Relaxed crystal structures

Cs2Ru2O9 (R-3m), relaxed in r2SCAN:
{"group": "R-3m", "cell": {"a": 6.376, "c": 22.489}, "sites": [["Cs", "6c", 0, 0, 0.2977], ["Ru", "6c", 0, 0, 0.0881], ["O", "3a", 0, 0, 0], ["O", "6c", 0, 0, 0.1647], ["O", "18h", 0.1557, -0.1557, 0.0803]]}

CsRuO4 (Pnma), relaxed in r2SCAN:
{"group": "Pnma", "cell": {"a": 10.198, "b": 5.986, "c": 8.028}, "sites": [["Cs", "4c", 0.2011, 0.25, 0.1445], ["Ru", "4c", 0.0261, 0.25, 0.7075], ["O", "4c", 0.8571, 0.25, 0.6952], ["O", "4c", 0.1078, 0.25, 0.5198], ["O", "8d", 0.0701, 0.0114, 0.8145]]}
